Relaxed structures: Fd-3m YIr2(110) on Pnma LaRhO3(100)

1 cell of YIr2(110) on 1 of LaRhO3(100), with [1-10] along [001]; the film is strained by +4.9% and +3.8% in the plane and −3.6% along its normal. The learned potential PET-MAD placed the film on the substrate, for up to three pairs of terminations. DFT then relaxed up to 6 Å on each side of the interface, with the rest of the substrate held and the rest of the film rigid, and the same atoms of each slab alone.

The interface (20 Ir, 16 La, 48 O, 16 Rh and 10 Y atoms), relaxed in r2SCAN+rVV10:
110
Lattice="5.5137 0 0 0 7.8813 0 0 0 50.4" pbc="T T F"
O 4.577 0.152 7.47
O 4.574 3.784 7.471
La 5.465 5.908 8.112
O 2.372 1.965 8.282
Rh 2.915 0.082 8.52
Rh 2.913 3.846 8.521
La 5.485 1.969 8.624
O 3.226 5.907 8.563
O 1.098 4.309 9.556
O 1.102 7.502 9.559
O 3.773 0.321 10.289
O 3.771 3.627 10.292
La 2.617 5.912 10.948
O 0.523 1.97 11.039
Rh 0.001 0.001 11.264
Rh 0.002 3.937 11.265
O 4.974 5.91 11.42
La 2.795 1.972 11.683
O 1.662 4.318 12.456
O 1.657 7.504 12.461
O 4.436 0.39 13.019
O 4.436 3.55 13.019
La 0.083 5.911 13.817
O 2.22 1.97 14.034
Rh 2.757 0 14.164
Rh 2.757 3.941 14.164
O 3.294 5.911 14.295
La 5.431 1.97 14.512
O 1.078 4.331 15.31
O 1.078 7.491 15.31
O 3.834 0.39 15.879
O 3.834 3.55 15.879
La 2.674 5.911 16.678
O 0.537 1.97 16.894
Rh 0 0 17.025
Rh 0 3.941 17.025
O 4.977 5.911 17.156
La 2.84 1.97 17.372
O 1.679 4.331 18.171
O 1.679 7.491 18.171
O 4.436 0.39 18.739
O 4.436 3.55 18.739
La 0.083 5.911 19.538
O 2.22 1.97 19.754
Rh 2.757 0 19.885
Rh 2.757 3.941 19.885
O 3.294 5.911 20.016
La 5.431 1.97 20.233
O 1.078 4.331 21.031
O 1.078 7.491 21.031
O 3.834 0.39 21.6
O 3.834 3.55 21.6
La 2.674 5.911 22.398
O 0.537 1.97 22.615
Rh 0 0 22.746
Rh 0 3.941 22.746
O 4.977 5.911 22.876
La 2.84 1.97 23.093
O 1.679 4.331 23.891
O 1.679 7.491 23.891
O 4.441 3.541 24.45
O 4.426 0.399 24.463
La 0.077 5.878 25.245
O 2.166 1.974 25.597
Rh 2.719 3.971 25.594
Rh 2.719 7.86 25.617
O 3.288 5.918 25.783
La 5.347 1.963 25.977
O 1.049 7.482 26.735
O 1.093 4.273 26.787
O 3.73 3.609 27.348
O 3.686 0.37 27.451
La 2.475 5.929 28.127
O 0.244 1.943 28.442
La 2.564 2.145 28.568
Rh 5.324 7.793 28.631
Rh 5.258 4 28.694
O 4.647 5.918 29.094
O 1.389 4.441 29.828
O 1.55 7.435 29.891
Ir 5.077 1.717 30.423
Y 0.171 5.97 31.018
Y 2.701 0.327 31.602
Ir 1.24 3.261 31.684
Ir 3.879 3.351 31.819
Ir 0.04 1.309 32.893
Ir 2.707 5.33 32.869
Y 5.438 4.338 34.078
Ir 4.035 7.24 34.132
Ir 1.222 7.254 34.095
Y 2.65 2.369 34.173
Ir 5.334 1.411 35.386
Ir 2.666 5.324 35.428
Y 2.63 0.356 36.677
Ir 1.256 3.341 36.675
Ir 4.003 3.333 36.675
Y 5.388 6.315 36.676
Ir 5.403 1.369 37.955
Ir 2.63 5.316 38.017
Y 2.631 2.39 39.191
Y 5.387 4.319 39.194
Ir 1.297 7.297 39.273
Ir 3.975 7.296 39.269
Ir 5.375 1.273 40.499
Ir 2.637 5.353 40.695
Ir 1.242 3.353 41.581
Ir 4.042 3.353 41.583
Y 5.397 6.315 41.766
Y 2.635 0.696 41.969
Ir 5.431 1.418 42.963

The strained slab of Fd-3m YIr2(110) alone (20 Ir and 10 Y atoms), relaxed in r2SCAN+rVV10:
30
Lattice="5.5137 0 0 0 7.8813 0 0 0 25.6" pbc="T T F"
Ir 5.317 1.193 6.588
Y 2.686 0.649 7.504
Y 5.403 6.341 7.711
Ir 1.309 3.325 7.871
Ir 4.098 3.297 7.897
Ir 2.688 5.301 8.859
Ir 0.056 1.356 9.056
Y 5.47 4.289 10.248
Ir 1.355 7.262 10.192
Ir 4.069 7.253 10.209
Y 2.708 2.372 10.263
Ir 5.352 1.321 11.533
Ir 2.722 5.283 11.478
Y 2.703 0.333 12.782
Ir 1.329 3.318 12.781
Ir 4.076 3.31 12.781
Y 5.461 6.293 12.782
Ir 5.476 1.347 14.06
Ir 2.703 5.294 14.123
Y 2.704 2.368 15.297
Y 5.46 4.297 15.299
Ir 1.37 7.275 15.379
Ir 4.048 7.274 15.374
Ir 5.448 1.251 16.604
Ir 2.71 5.33 16.8
Ir 1.315 3.33 17.687
Ir 4.116 3.331 17.689
Y 5.47 6.292 17.872
Y 2.708 0.673 18.074
Ir 5.505 1.395 19.069

The interface (20 Ir, 16 La, 48 O, 16 Rh and 10 Y atoms), relaxed in r2SCAN+rVV10:
110
Lattice="5.5137 0 0 0 7.8813 0 0 0 50.4" pbc="T T F"
O 4.577 0.152 7.642
O 4.574 3.784 7.644
La 5.465 5.908 8.284
O 2.372 1.965 8.455
Rh 2.915 0.082 8.692
Rh 2.913 3.846 8.694
O 3.226 5.907 8.736
La 5.485 1.969 8.797
O 1.098 4.309 9.729
O 1.102 7.502 9.732
O 3.773 0.321 10.462
O 3.771 3.627 10.465
La 2.617 5.912 11.121
O 0.523 1.97 11.211
Rh 0.001 0.001 11.437
Rh 0.002 3.937 11.438
O 4.974 5.91 11.592
La 2.795 1.972 11.856
O 1.662 4.318 12.629
O 1.657 7.504 12.633
O 4.436 0.39 13.191
O 4.436 3.55 13.191
La 0.083 5.911 13.99
O 2.22 1.97 14.206
Rh 2.757 0 14.337
Rh 2.757 3.941 14.337
O 3.294 5.911 14.468
La 5.431 1.97 14.684
O 1.078 4.331 15.483
O 1.078 7.491 15.483
O 3.834 0.39 16.052
O 3.834 3.55 16.052
La 2.674 5.911 16.851
O 0.537 1.97 17.067
Rh 0 0 17.198
Rh 0 3.941 17.198
O 4.977 5.911 17.328
La 2.84 1.97 17.545
O 1.679 4.331 18.343
O 1.679 7.491 18.343
O 4.436 0.39 18.912
O 4.436 3.55 18.912
La 0.083 5.911 19.711
O 2.22 1.97 19.927
Rh 2.757 0 20.058
Rh 2.757 3.941 20.058
O 3.294 5.911 20.189
La 5.431 1.97 20.405
O 1.078 4.331 21.204
O 1.078 7.491 21.204
O 3.834 0.39 21.773
O 3.834 3.55 21.773
La 2.674 5.911 22.571
O 0.537 1.97 22.788
Rh 0 0 22.918
Rh 0 3.941 22.918
O 4.977 5.911 23.049
La 2.84 1.97 23.266
O 1.679 4.331 24.064
O 1.679 7.491 24.064
O 4.41 0.396 24.626
O 4.424 3.549 24.62
La 0.075 5.905 25.422
O 2.162 1.972 25.798
Rh 2.708 3.97 25.776
Rh 2.691 7.857 25.77
O 3.274 5.914 25.874
La 5.319 1.988 26.164
O 1.081 4.299 26.926
O 1.034 7.535 26.935
O 3.677 0.286 27.596
O 3.69 3.627 27.641
La 2.504 5.944 28.199
O 0.16 1.95 28.53
La 2.463 1.927 28.636
Rh 5.18 0.026 29.012
Rh 5.173 3.88 29.092
O 4.476 5.789 29.678
O 1.513 7.622 29.883
O 1.574 4.497 30.014
Y 0.534 6.13 31.2
Y 3.333 4.183 31.258
Ir 4.498 1.168 31.363
Ir 1.678 1.16 31.542
Ir 3.272 7.18 32.627
Ir 0.434 3.054 32.654
Ir 1.811 5.125 33.796
Ir 4.591 5.157 33.833
Y 0.417 0.217 33.908
Y 3.167 2.173 33.884
Ir 3.166 7.104 35.125
Ir 0.407 3.156 35.153
Ir 1.794 1.163 36.44
Ir 4.561 1.171 36.439
Y 3.179 4.145 36.44
Y 0.421 6.067 36.441
Ir 0.42 3.137 37.721
Ir 3.183 7.083 37.719
Y 0.421 0.199 39.052
Y 3.179 2.129 39.052
Ir 1.81 5.109 39.06
Ir 4.554 5.104 39.061
Ir 0.428 3.226 40.305
Ir 3.174 7.003 40.305
Ir 1.804 1.165 41.524
Ir 4.574 1.169 41.52
Y 3.185 4.011 41.816
Y 0.428 6.201 41.812
Ir 0.442 3.187 42.754
Ir 3.204 7.043 42.756

The strained slab of Fd-3m YIr2(110) alone (20 Ir and 10 Y atoms), relaxed in r2SCAN+rVV10:
30
Lattice="5.5137 0 0 0 7.8813 0 0 0 25.6" pbc="T T F"
Y 3.18 4.002 7.184
Y 0.424 6.255 7.183
Ir 1.802 1.19 7.309
Ir 4.56 1.188 7.309
Ir 0.423 3.209 8.21
Ir 3.181 7.049 8.209
Ir 1.799 5.131 9.559
Ir 4.555 5.128 9.559
Y 0.422 0.281 9.669
Y 3.179 2.092 9.671
Ir 0.424 3.167 10.804
Ir 3.178 7.093 10.803
Ir 1.792 1.182 12.132
Ir 4.559 1.19 12.131
Y 3.177 4.165 12.132
Y 0.419 6.087 12.133
Ir 0.418 3.156 13.413
Ir 3.181 7.103 13.412
Y 0.419 0.218 14.744
Y 3.178 2.148 14.744
Ir 1.809 5.128 14.752
Ir 4.553 5.123 14.753
Ir 0.426 3.245 15.997
Ir 3.172 7.023 15.997
Ir 1.803 1.185 17.216
Ir 4.573 1.188 17.213
Y 3.184 4.03 17.508
Y 0.427 6.22 17.504
Ir 0.44 3.207 18.447
Ir 3.203 7.063 18.448

The interface (20 Ir, 16 La, 48 O, 16 Rh and 10 Y atoms), relaxed in r2SCAN+rVV10:
110
Lattice="5.5137 0 0 0 7.8813 0 0 0 48" pbc="T T F"
O 4.577 0.152 6.707
O 4.574 3.784 6.709
La 5.465 5.908 7.349
O 2.372 1.965 7.52
Rh 2.915 0.082 7.757
Rh 2.913 3.846 7.759
O 3.226 5.907 7.8
La 5.485 1.969 7.862
O 1.098 4.309 8.793
O 1.102 7.502 8.797
O 3.773 0.321 9.527
O 3.771 3.627 9.53
La 2.617 5.912 10.186
O 0.523 1.97 10.276
Rh 0.001 0.001 10.502
Rh 0.002 3.937 10.503
O 4.974 5.91 10.657
La 2.795 1.972 10.921
O 1.662 4.318 11.694
O 1.657 7.504 11.698
O 4.436 0.39 12.256
O 4.436 3.55 12.256
La 0.083 5.911 13.055
O 2.22 1.97 13.271
Rh 2.757 0 13.402
Rh 2.757 3.941 13.402
O 3.294 5.911 13.533
La 5.431 1.97 13.749
O 1.078 4.331 14.548
O 1.078 7.491 14.548
O 3.834 0.39 15.116
O 3.834 3.55 15.116
La 2.674 5.911 15.915
O 0.537 1.97 16.132
Rh 0 0 16.262
Rh 0 3.941 16.262
O 4.977 5.911 16.393
La 2.84 1.97 16.61
O 1.679 4.331 17.408
O 1.679 7.491 17.408
O 4.436 0.39 17.977
O 4.436 3.55 17.977
La 0.083 5.911 18.776
O 2.22 1.97 18.992
Rh 2.757 0 19.123
Rh 2.757 3.941 19.123
O 3.294 5.911 19.253
La 5.431 1.97 19.47
O 1.078 4.331 20.269
O 1.078 7.491 20.269
O 3.834 0.39 20.837
O 3.834 3.55 20.837
La 2.674 5.911 21.636
O 0.537 1.97 21.852
Rh 0 0 21.983
Rh 0 3.941 21.983
O 4.977 5.911 22.114
La 2.84 1.97 22.33
O 1.679 4.331 23.129
O 1.679 7.491 23.129
O 4.425 0.402 23.687
O 4.432 3.548 23.679
La 0.119 5.872 24.507
Rh 2.734 3.973 24.847
Rh 2.728 7.839 24.829
O 2.211 1.964 24.921
O 3.312 5.909 24.914
La 5.359 1.996 25.197
O 1.091 7.475 25.994
O 1.165 4.296 26.08
O 3.746 0.258 26.627
O 3.799 3.681 26.567
La 2.641 5.908 27.302
O 0.164 1.904 27.562
La 2.53 1.945 27.657
Rh 5.335 7.83 27.933
Rh 5.17 3.763 28.276
O 1.742 7.695 28.768
O 4.865 5.837 28.94
O 2.155 5.106 29.54
Ir 3.817 0.055 29.999
Ir 1.15 3.468 30.169
Y 0.994 6.738 30.529
Y 3.899 4.574 30.694
Ir 5.257 1.622 31.317
Ir 2.429 1.615 31.357
Ir 3.73 7.349 32.456
Ir 1.015 3.727 32.565
Y 1.017 0.562 33.702
Y 3.794 2.622 33.693
Ir 2.384 5.605 33.762
Ir 5.185 5.597 33.775
Ir 1.043 3.57 35.063
Ir 3.794 7.505 35.064
Ir 2.411 1.591 36.343
Ir 5.178 1.598 36.343
Y 3.796 4.573 36.344
Y 1.038 6.495 36.344
Ir 1.041 3.598 37.685
Ir 3.801 7.475 37.685
Y 1.045 0.667 38.797
Y 3.801 2.523 38.795
Ir 2.422 5.535 38.92
Ir 5.176 5.536 38.922
Ir 1.043 3.64 40.321
Ir 3.801 7.435 40.321
Ir 2.424 1.599 41.154
Ir 5.183 1.593 41.153
Y 3.806 4.418 41.324
Y 1.049 6.662 41.325

The strained slab of Fd-3m YIr2(110) alone (20 Ir and 10 Y atoms), relaxed in r2SCAN+rVV10:
30
Lattice="5.5137 0 0 0 7.8813 0 0 0 25.6" pbc="T T F"
Ir 1.122 3.652 7.215
Ir 3.686 7.516 7.194
Y 3.753 4.482 8.106
Y 1.045 6.622 8.098
Ir 2.39 1.612 8.414
Ir 5.149 1.602 8.462
Ir 3.871 7.449 9.647
Ir 0.898 3.636 9.661
Y 1.016 0.634 10.865
Y 3.751 2.563 10.866
Ir 2.382 5.562 10.903
Ir 5.15 5.556 10.858
Ir 1.013 3.577 12.193
Ir 3.764 7.512 12.194
Ir 2.381 1.597 13.473
Ir 5.148 1.605 13.472
Y 3.766 4.58 13.473
Y 1.008 6.502 13.474
Ir 1.01 3.605 14.815
Ir 3.771 7.481 14.815
Y 1.014 0.674 15.927
Y 3.771 2.53 15.925
Ir 2.392 5.542 16.05
Ir 5.146 5.543 16.052
Ir 1.013 3.646 17.451
Ir 3.771 7.442 17.451
Ir 2.394 1.605 18.283
Ir 5.153 1.599 18.283
Y 3.776 4.425 18.454
Y 1.019 6.669 18.455
